Relaxed structures from a DFT study of H at the Σ7 (21-30)[0001] symmetric tilt grain boundary in hcp Ru

They can include metastable forms and reference structures, such as a clean host or a free molecule. Learned potentials proposed many of the starting structures, and made any amorphous part.

A periodic cell (HRu108), relaxed in r2SCAN with the first 16 atoms held:
109
Lattice="4.2623 7.1544 0 -4.2623 7.1544 0 0 0 24.4834" pbc="T T T"
Ru 1.066 2.713 0.559
Ru -1.065 4.311 0.594
Ru 1.066 9.867 0.559
Ru -1.065 11.465 0.594
Ru -3.196 7.284 0.99
Ru 1.066 7.285 0.99
Ru -1.065 8.839 1.774
Ru 3.197 8.84 1.774
Ru 1.066 2.329 22.514
Ru 1.066 9.484 22.514
Ru -1.065 6.449 23.426
Ru 3.197 6.448 23.426
Ru 1.066 4.989 23.677
Ru 1.066 12.144 23.677
Ru -1.065 8.812 23.876
Ru 3.197 8.812 23.876
Ru 1.066 4.818 2.067
Ru 1.066 11.973 2.067
Ru -1.065 6.306 2.338
Ru 3.197 6.305 2.339
Ru 1.067 2.245 3.128
Ru 1.066 9.399 3.128
Ru -1.065 3.792 3.3
Ru -1.065 10.946 3.3
Ru -3.195 6.858 3.832
Ru 1.067 6.858 3.831
Ru -1.064 8.376 4.289
Ru 3.198 8.376 4.29
Ru 1.067 4.308 4.772
Ru 1.067 11.463 4.772
Ru -1.064 5.85 5.033
Ru 3.198 5.849 5.035
Ru -3.196 8.902 5.737
Ru 1.067 8.902 5.737
Ru -1.064 3.281 5.982
Ru -1.064 10.436 5.986
Ru -3.198 6.365 6.518
Ru 1.07 6.365 6.518
Ru -1.064 7.89 6.921
Ru 3.199 7.888 6.911
Ru 1.068 3.816 7.441
Ru 1.066 10.97 7.441
Ru -1.064 5.345 7.675
Ru -1.063 12.5 7.681
Ru -3.197 8.416 8.397
Ru 1.07 8.416 8.397
Ru -1.064 2.801 8.665
Ru -1.063 9.947 8.663
Ru -3.201 5.878 9.122
Ru 1.075 5.877 9.12
Ru -1.062 7.384 9.553
Ru 3.199 7.4 9.602
Ru 1.075 3.306 10.136
Ru 1.06 10.461 10.137
Ru -1.064 4.853 10.265
Ru -1.065 12.006 10.29
Ru -3.182 7.944 11.135
Ru 1.059 7.941 11.138
Ru -1.063 2.286 11.358
Ru -1.063 9.398 11.411
Ru -3.212 5.474 11.637
Ru 1.075 5.476 11.633
Ru 3.232 7.042 12.556
Ru 1.064 2.866 12.831
Ru -1.07 4.46 12.804
Ru 1.069 10.02 12.832
Ru -1.06 11.596 12.847
Ru -1.049 7.043 13.144
Ru -3.178 5.499 14.019
Ru 1.037 5.476 14.018
Ru -1.058 2.303 14.277
H 2.501 6.804 14.252
Ru -1.071 9.475 14.311
Ru -3.2 7.976 14.537
Ru 1.062 7.994 14.55
Ru -1.071 4.89 15.379
Ru -1.061 12.044 15.405
Ru 1.057 3.352 15.542
Ru 1.067 10.507 15.536
Ru -1.071 7.447 16.063
Ru 3.202 7.438 16.139
Ru -3.19 5.93 16.541
Ru 1.051 5.925 16.544
Ru -1.068 2.846 17.013
Ru -1.069 10.011 17.008
Ru -3.192 8.467 17.274
Ru 1.058 8.468 17.275
Ru -1.067 5.42 17.991
Ru 3.196 5.418 17.998
Ru 1.065 3.885 18.233
Ru 1.068 11.04 18.232
Ru 3.195 7.956 18.747
Ru -1.067 7.954 18.758
Ru -3.194 6.432 19.171
Ru 1.062 6.433 19.171
Ru -1.066 3.357 19.688
Ru -1.066 10.509 19.689
Ru 1.065 1.822 19.91
Ru 1.065 8.978 19.911
Ru -1.065 5.907 20.645
Ru 3.196 5.908 20.647
Ru 1.066 4.38 20.919
Ru 1.065 11.534 20.918
Ru -1.065 8.47 21.348
Ru 3.197 8.469 21.35
Ru -3.197 6.954 21.798
Ru 1.065 6.954 21.799
Ru -1.065 3.9 22.401
Ru -1.066 11.054 22.402

A slab (Ru107, net moment 7 μB), relaxed in r2SCAN with the first 16 atoms held:
107
Lattice="4.2623 7.1544 0 -4.2623 7.1544 0 0 0 36.46" pbc="T T F"
Ru 1.067 2.347 16.278
Ru 1.066 9.502 16.278
Ru -1.065 6.462 17.183
Ru 3.198 6.462 17.183
Ru 1.066 4.999 17.436
Ru 1.067 12.153 17.436
Ru -1.065 8.826 17.639
Ru 3.198 8.826 17.639
Ru 1.066 2.719 18.807
Ru -1.065 4.319 18.838
Ru 1.066 9.873 18.807
Ru -1.065 11.474 18.838
Ru -3.196 7.293 19.244
Ru 1.066 7.293 19.244
Ru -1.065 8.842 20.022
Ru 3.198 8.842 20.022
Ru -1.065 4.442 6.503
Ru -1.065 11.597 6.503
Ru 1.067 2.882 6.756
Ru 1.066 10.036 6.756
Ru -1.065 6.93 7.322
Ru 3.198 6.93 7.322
Ru -3.196 5.443 7.581
Ru 1.066 5.443 7.581
Ru -1.065 2.341 8.142
Ru -1.065 9.495 8.142
Ru -3.196 8.003 8.432
Ru 1.066 8.003 8.432
Ru -1.065 4.934 9.027
Ru -1.065 12.088 9.027
Ru 1.066 3.41 9.303
Ru 1.066 10.565 9.303
Ru -1.065 7.469 9.898
Ru 3.198 7.469 9.898
Ru -3.196 5.951 10.221
Ru 1.066 5.951 10.221
Ru -1.065 2.875 10.798
Ru -1.065 10.03 10.798
Ru -3.196 8.494 11.066
Ru 1.066 8.494 11.066
Ru -1.065 5.438 11.723
Ru 3.198 5.438 11.723
Ru 1.066 3.908 11.99
Ru 1.066 11.062 11.99
Ru -1.065 7.978 12.537
Ru 3.198 7.978 12.537
Ru -3.196 6.455 12.91
Ru 1.066 6.455 12.91
Ru -1.065 3.386 13.449
Ru -1.065 10.541 13.449
Ru 1.067 1.853 13.683
Ru 1.066 9.008 13.683
Ru -1.065 5.928 14.39
Ru 3.198 5.928 14.39
Ru 1.066 4.403 14.683
Ru 1.066 11.557 14.683
Ru -1.065 8.488 15.116
Ru 3.198 8.488 15.116
Ru -3.196 6.97 15.552
Ru 1.066 6.971 15.553
Ru -1.065 3.916 16.167
Ru -1.065 11.07 16.167
Ru 1.066 4.816 20.315
Ru 1.066 11.969 20.319
Ru -1.066 6.303 20.6
Ru 3.199 6.303 20.6
Ru 1.067 2.236 21.373
Ru 1.066 9.39 21.374
Ru -1.064 3.786 21.545
Ru -1.066 10.94 21.545
Ru -3.196 6.844 22.102
Ru 1.067 6.846 22.093
Ru -1.066 8.361 22.533
Ru 3.199 8.361 22.533
Ru 1.067 4.295 23.026
Ru 1.066 11.448 23.023
Ru -1.068 5.834 23.305
Ru 3.201 5.834 23.305
Ru -3.196 8.879 23.974
Ru 1.066 8.881 23.975
Ru -1.066 3.265 24.219
Ru -1.064 10.42 24.219
Ru -3.196 6.332 24.808
Ru 1.066 6.335 24.782
Ru -1.063 7.857 25.145
Ru 3.196 7.857 25.145
Ru 1.066 3.789 25.684
Ru 1.066 10.939 25.698
Ru -1.067 5.308 25.974
Ru -1.062 12.462 25.974
Ru -3.196 8.388 26.625
Ru 1.066 8.411 26.619
Ru -1.066 2.777 26.896
Ru -1.063 9.931 26.896
Ru 1.067 5.836 27.43
Ru -3.196 5.836 27.48
Ru -1.06 7.334 27.787
Ru 3.193 7.334 27.787
Ru 1.066 10.48 28.33
Ru 1.067 3.237 28.364
Ru -1.017 4.788 28.606
Ru -1.112 11.942 28.606
Ru 1.066 7.73 29.209
Ru -3.196 7.878 29.163
Ru -1.128 2.251 29.423
Ru -1.001 9.405 29.423
Ru 1.066 5.449 29.945

A slab (HRu108, net moment 5.4 μB), relaxed in r2SCAN with the first 16 atoms held:
109
Lattice="4.2623 7.1544 0 -4.2623 7.1544 0 0 0 36.46" pbc="T T F"
Ru 1.067 2.347 16.278
Ru 1.067 9.502 16.278
Ru -1.064 6.462 17.182
Ru 3.198 6.462 17.182
Ru 1.067 4.999 17.436
Ru 1.067 12.153 17.436
Ru -1.064 8.826 17.639
Ru 3.198 8.826 17.639
Ru 1.067 2.718 18.807
Ru -1.064 4.32 18.838
Ru 1.067 9.873 18.807
Ru -1.064 11.473 18.838
Ru -3.195 7.293 19.244
Ru 1.067 7.293 19.244
Ru -1.064 8.841 20.022
Ru 3.198 8.842 20.022
H -2.136 10.625 5.37
Ru -1.072 4.446 6.509
Ru -1.09 11.601 6.477
Ru 1.09 2.872 6.732
Ru 1.08 10.036 6.765
Ru -1.061 6.932 7.324
Ru 3.198 6.924 7.322
Ru -3.2 5.441 7.579
Ru 1.068 5.453 7.591
Ru -1.061 2.342 8.143
Ru -1.065 9.499 8.15
Ru -3.196 8.008 8.428
Ru 1.063 8.005 8.434
Ru -1.056 4.931 9.029
Ru -1.053 12.091 9.037
Ru 1.058 3.407 9.311
Ru 1.059 10.569 9.305
Ru -1.065 7.469 9.896
Ru 3.202 7.47 9.896
Ru 1.068 5.946 10.214
Ru -3.192 5.951 10.219
Ru -1.066 2.873 10.797
Ru -1.064 10.029 10.794
Ru -3.195 8.494 11.065
Ru 1.068 8.49 11.066
Ru -1.064 5.439 11.724
Ru 3.197 5.439 11.722
Ru 1.071 3.907 11.989
Ru 1.068 11.061 11.991
Ru -1.064 7.978 12.538
Ru 3.199 7.979 12.537
Ru -3.196 6.454 12.911
Ru 1.067 6.456 12.913
Ru -1.064 3.386 13.449
Ru -1.064 10.541 13.451
Ru 1.067 1.853 13.682
Ru 1.067 9.008 13.682
Ru -1.064 5.928 14.389
Ru 3.198 5.928 14.388
Ru 1.067 4.402 14.681
Ru 1.068 11.558 14.683
Ru -1.064 8.488 15.116
Ru 3.199 8.488 15.116
Ru -3.195 6.97 15.552
Ru 1.067 6.97 15.552
Ru -1.064 3.916 16.167
Ru -1.064 11.07 16.166
Ru 1.067 4.814 20.316
Ru 1.067 11.969 20.316
Ru -1.064 6.302 20.596
Ru 3.198 6.302 20.596
Ru 1.067 2.236 21.374
Ru 1.067 9.39 21.374
Ru -1.064 3.785 21.547
Ru -1.064 10.939 21.547
Ru -3.195 6.845 22.092
Ru 1.067 6.845 22.091
Ru -1.064 8.363 22.531
Ru 3.198 8.363 22.531
Ru 1.067 4.296 23.026
Ru 1.067 11.451 23.026
Ru -1.064 5.835 23.305
Ru 3.198 5.835 23.305
Ru -3.195 8.878 23.977
Ru 1.067 8.878 23.977
Ru -1.064 3.266 24.227
Ru -1.064 10.421 24.227
Ru -3.195 6.339 24.78
Ru 1.067 6.339 24.78
Ru -1.064 7.861 25.15
Ru 3.198 7.861 25.15
Ru 1.067 3.784 25.695
Ru 1.067 10.938 25.695
Ru -1.064 5.31 25.962
Ru -1.064 12.464 25.962
Ru -3.195 8.41 26.614
Ru 1.067 8.41 26.614
Ru -1.064 2.785 26.909
Ru -1.064 9.94 26.909
Ru -3.195 5.826 27.438
Ru 1.067 5.826 27.438
Ru -1.064 7.341 27.795
Ru 3.198 7.34 27.794
Ru 1.067 3.287 28.351
Ru 1.067 10.442 28.351
Ru -1.064 4.813 28.642
Ru -1.064 11.969 28.644
Ru -3.195 7.732 29.194
Ru 1.068 7.732 29.194
Ru -1.064 2.22 29.444
Ru -1.064 9.374 29.444
Ru -3.194 5.501 29.959
Ru 1.066 5.502 29.959

A slab (HRu107, net moment 6.8 μB), relaxed in r2SCAN with the first 16 atoms held:
108
Lattice="4.2623 7.1544 0 -4.2623 7.1544 0 0 0 36.46" pbc="T T F"
Ru 1.067 2.347 16.278
Ru 1.067 9.502 16.278
Ru -1.064 6.462 17.182
Ru 3.198 6.462 17.182
Ru 1.067 4.999 17.436
Ru 1.067 12.153 17.436
Ru -1.064 8.826 17.639
Ru 3.198 8.826 17.639
Ru 1.067 2.718 18.807
Ru -1.064 4.32 18.838
Ru 1.067 9.873 18.807
Ru -1.064 11.473 18.838
Ru -3.195 7.293 19.244
Ru 1.067 7.293 19.244
Ru -1.064 8.841 20.022
Ru 3.198 8.842 20.022
Ru -1.064 4.442 6.503
Ru -1.064 11.597 6.503
Ru 1.067 2.882 6.756
Ru 1.067 10.037 6.756
Ru -1.064 6.93 7.322
Ru 3.198 6.93 7.322
Ru -3.195 5.443 7.581
Ru 1.067 5.443 7.581
Ru -1.064 2.341 8.142
Ru -1.064 9.495 8.142
Ru -3.195 8.003 8.432
Ru 1.067 8.003 8.432
Ru -1.064 4.934 9.027
Ru -1.064 12.088 9.027
Ru 1.067 3.41 9.303
Ru 1.067 10.564 9.303
Ru -1.064 7.469 9.898
Ru 3.198 7.469 9.898
Ru -3.195 5.951 10.221
Ru 1.067 5.951 10.221
Ru -1.064 2.875 10.798
Ru -1.064 10.03 10.799
Ru -3.195 8.494 11.066
Ru 1.067 8.494 11.066
Ru -1.064 5.438 11.723
Ru 3.198 5.438 11.723
Ru 1.067 3.908 11.99
Ru 1.067 11.062 11.99
Ru -1.064 7.978 12.538
Ru 3.198 7.978 12.538
Ru -3.195 6.455 12.91
Ru 1.067 6.455 12.91
Ru -1.064 3.386 13.449
Ru -1.064 10.541 13.449
Ru 1.067 1.853 13.683
Ru 1.067 9.008 13.683
Ru -1.064 5.928 14.39
Ru 3.198 5.928 14.39
Ru 1.067 4.403 14.683
Ru 1.067 11.557 14.683
Ru -1.064 8.488 15.116
Ru 3.198 8.488 15.116
Ru -3.195 6.971 15.552
Ru 1.067 6.971 15.552
Ru -1.064 3.915 16.167
Ru -1.064 11.07 16.167
Ru 1.067 4.815 20.319
Ru 1.067 11.971 20.315
Ru -1.064 6.303 20.6
Ru 3.197 6.303 20.6
Ru 1.067 2.237 21.375
Ru 1.067 9.391 21.373
Ru -1.065 3.786 21.544
Ru -1.063 10.941 21.545
Ru -3.196 6.846 22.094
Ru 1.068 6.845 22.101
Ru -1.063 8.362 22.533
Ru 3.197 8.362 22.532
Ru 1.067 4.295 23.023
Ru 1.068 11.449 23.026
Ru -1.06 5.834 23.306
Ru 3.193 5.834 23.308
Ru -3.196 8.882 23.974
Ru 1.067 8.881 23.974
Ru -1.064 3.267 24.221
Ru -1.066 10.422 24.221
Ru -3.196 6.336 24.782
Ru 1.067 6.333 24.808
Ru -1.065 7.859 25.142
Ru 3.2 7.859 25.146
Ru 1.067 3.784 25.698
Ru 1.065 10.945 25.686
Ru -1.061 5.315 25.976
Ru -1.066 12.465 25.979
Ru -3.196 8.414 26.618
Ru 1.07 8.387 26.626
Ru -1.063 2.777 26.894
Ru -1.063 9.927 26.897
Ru -3.197 5.838 27.43
Ru 1.053 5.834 27.474
Ru -1.07 7.336 27.777
Ru 3.217 7.347 27.79
Ru 1.063 3.31 28.326
Ru 1.068 10.395 28.364
Ru -1.118 4.781 28.606
Ru -1.017 11.936 28.626
H 2.167 6.308 29.112
Ru -3.175 7.739 29.216
Ru 1.039 7.894 29.165
Ru -0.997 2.266 29.431
Ru -1.114 9.405 29.427
Ru -3.165 5.468 29.951

A slab (HRu108, net moment 5 μB), relaxed in r2SCAN with the first 16 atoms held:
109
Lattice="4.2623 7.1544 0 -4.2623 7.1544 0 0 0 36.46" pbc="T T F"
Ru 1.067 2.347 16.278
Ru 1.067 9.502 16.278
Ru -1.064 6.462 17.182
Ru 3.198 6.462 17.182
Ru 1.067 4.999 17.436
Ru 1.067 12.153 17.436
Ru -1.064 8.826 17.639
Ru 3.198 8.826 17.639
Ru 1.067 2.718 18.807
Ru -1.064 4.32 18.838
Ru 1.067 9.873 18.807
Ru -1.064 11.473 18.838
Ru -3.195 7.293 19.244
Ru 1.067 7.293 19.244
Ru -1.064 8.841 20.022
Ru 3.198 8.842 20.022
Ru -1.064 4.442 6.503
Ru -1.064 11.597 6.503
Ru 1.067 2.882 6.756
Ru 1.067 10.037 6.756
Ru -1.064 6.93 7.322
Ru 3.198 6.93 7.322
Ru -3.195 5.443 7.58
Ru 1.067 5.443 7.58
Ru -1.064 2.341 8.142
Ru -1.064 9.495 8.142
Ru -3.195 8.003 8.432
Ru 1.067 8.003 8.432
Ru -1.064 4.934 9.027
Ru -1.064 12.088 9.027
Ru 1.067 3.41 9.303
Ru 1.067 10.564 9.303
Ru -1.064 7.469 9.898
Ru 3.198 7.469 9.898
Ru -3.195 5.951 10.221
Ru 1.067 5.951 10.221
Ru -1.064 2.875 10.798
Ru -1.064 10.03 10.798
Ru -3.195 8.494 11.066
Ru 1.067 8.494 11.066
Ru -1.064 5.438 11.723
Ru 3.198 5.438 11.723
Ru 1.067 3.908 11.99
Ru 1.067 11.062 11.99
Ru -1.064 7.978 12.538
Ru 3.198 7.978 12.538
Ru -3.195 6.455 12.91
Ru 1.067 6.455 12.91
Ru -1.064 3.386 13.449
Ru -1.064 10.541 13.449
Ru 1.067 1.853 13.682
Ru 1.067 9.008 13.682
Ru -1.064 5.928 14.39
Ru 3.198 5.928 14.39
Ru 1.067 4.403 14.683
Ru 1.067 11.557 14.683
Ru -1.064 8.488 15.116
Ru 3.198 8.488 15.116
Ru -3.195 6.971 15.552
Ru 1.067 6.971 15.552
Ru -1.064 3.916 16.168
Ru -1.064 11.07 16.168
Ru 1.067 4.815 20.317
Ru 1.066 11.968 20.317
Ru -1.064 6.302 20.596
Ru 3.198 6.303 20.596
Ru 1.067 2.236 21.375
Ru 1.067 9.391 21.374
Ru -1.064 3.785 21.549
Ru -1.065 10.939 21.547
Ru -3.196 6.846 22.091
Ru 1.067 6.846 22.091
Ru -1.065 8.364 22.532
Ru 3.198 8.363 22.53
Ru 1.067 4.299 23.024
Ru 1.066 11.451 23.024
Ru -1.066 5.836 23.303
Ru 3.197 5.835 23.304
Ru -3.197 8.879 23.979
Ru 1.066 8.878 23.978
Ru -1.062 3.267 24.226
Ru -1.064 10.422 24.225
Ru -3.196 6.339 24.781
Ru 1.065 6.339 24.78
Ru -1.065 7.861 25.154
Ru 3.2 7.861 25.152
Ru 1.065 3.782 25.7
Ru 1.065 10.939 25.693
Ru -1.068 5.312 25.962
Ru -1.064 12.465 25.965
Ru -3.189 8.407 26.617
Ru 1.074 8.411 26.611
Ru -1.073 2.786 26.899
Ru -1.066 9.936 26.906
Ru -3.197 5.83 27.442
Ru 1.067 5.83 27.438
Ru -1.065 7.342 27.8
Ru 3.197 7.347 27.785
Ru 1.065 3.298 28.336
Ru 1.069 10.45 28.345
Ru -1.064 4.805 28.633
Ru -1.072 11.968 28.639
Ru -3.225 7.731 29.224
Ru 1.069 7.736 29.194
Ru -1.046 9.386 29.443
Ru -1.05 2.228 29.467
Ru -3.188 5.461 29.961
Ru 1.051 5.5 29.959
H -0.005 1.241 30.547

A slab (HRu108, net moment 5.4 μB), relaxed in r2SCAN with the first 16 atoms held:
109
Lattice="4.2623 7.1544 0 -4.2623 7.1544 0 0 0 36.46" pbc="T T F"
Ru 1.067 2.347 16.278
Ru 1.067 9.502 16.278
Ru -1.064 6.462 17.182
Ru 3.198 6.462 17.182
Ru 1.067 4.999 17.436
Ru 1.067 12.153 17.436
Ru -1.064 8.826 17.639
Ru 3.198 8.826 17.639
Ru 1.067 2.718 18.807
Ru -1.064 4.32 18.838
Ru 1.067 9.873 18.807
Ru -1.064 11.473 18.838
Ru -3.195 7.293 19.244
Ru 1.067 7.293 19.244
Ru -1.064 8.841 20.022
Ru 3.198 8.842 20.022
H 3.21 6.061 5.7
Ru -1.056 4.434 6.503
Ru -1.055 11.613 6.482
Ru 1.097 2.878 6.76
Ru 1.053 10.032 6.76
Ru -1.056 6.932 7.33
Ru 3.206 6.942 7.282
Ru -3.179 5.442 7.581
Ru 1.067 5.44 7.581
Ru -1.056 2.343 8.136
Ru -1.056 9.474 8.162
Ru -3.197 7.998 8.432
Ru 1.084 7.998 8.432
Ru -1.057 4.931 9.026
Ru -1.056 12.094 9.003
Ru 1.08 3.409 9.3
Ru 1.07 10.563 9.301
Ru -1.057 7.461 9.901
Ru 3.205 7.475 9.914
Ru -3.194 5.948 10.219
Ru 1.08 5.948 10.219
Ru -1.058 2.873 10.793
Ru -1.058 10.036 10.795
Ru -3.187 8.493 11.066
Ru 1.072 8.493 11.066
Ru -1.058 5.438 11.721
Ru 3.204 5.436 11.717
Ru 1.072 3.907 11.989
Ru 1.073 11.061 11.989
Ru -1.059 7.976 12.539
Ru 3.203 7.981 12.542
Ru -3.192 6.453 12.909
Ru 1.074 6.453 12.909
Ru -1.06 3.386 13.449
Ru -1.06 10.54 13.449
Ru 1.072 1.854 13.683
Ru 1.07 9.008 13.683
Ru -1.06 5.929 14.389
Ru 3.202 5.928 14.392
Ru 1.07 4.403 14.682
Ru 1.07 11.557 14.682
Ru -1.062 8.489 15.116
Ru 3.201 8.488 15.114
Ru -3.192 6.971 15.551
Ru 1.069 6.971 15.551
Ru -1.063 3.916 16.167
Ru -1.063 11.071 16.167
Ru 1.067 4.814 20.317
Ru 1.067 11.969 20.317
Ru -1.064 6.302 20.596
Ru 3.198 6.302 20.596
Ru 1.067 2.237 21.374
Ru 1.067 9.391 21.374
Ru -1.064 3.785 21.547
Ru -1.064 10.94 21.547
Ru -3.195 6.846 22.091
Ru 1.067 6.846 22.091
Ru -1.064 8.363 22.531
Ru 3.198 8.363 22.531
Ru 1.067 4.297 23.026
Ru 1.067 11.451 23.026
Ru -1.064 5.836 23.305
Ru 3.198 5.836 23.305
Ru -3.195 8.878 23.978
Ru 1.067 8.878 23.978
Ru -1.064 3.267 24.227
Ru -1.064 10.421 24.228
Ru -3.195 6.34 24.78
Ru 1.067 6.34 24.78
Ru -1.064 7.861 25.15
Ru 3.198 7.862 25.151
Ru 1.067 3.785 25.695
Ru 1.067 10.939 25.695
Ru -1.064 5.311 25.962
Ru -1.064 12.465 25.962
Ru -3.195 8.411 26.614
Ru 1.067 8.411 26.614
Ru -1.064 2.786 26.909
Ru -1.064 9.941 26.909
Ru -3.195 5.827 27.438
Ru 1.067 5.827 27.438
Ru -1.064 7.342 27.795
Ru 3.198 7.341 27.795
Ru 1.067 3.289 28.351
Ru 1.067 10.443 28.351
Ru -1.064 4.815 28.644
Ru -1.064 11.969 28.643
Ru -3.195 7.733 29.194
Ru 1.068 7.733 29.194
Ru -1.064 2.221 29.444
Ru -1.064 9.376 29.444
Ru -3.196 5.503 29.959
Ru 1.069 5.503 29.959
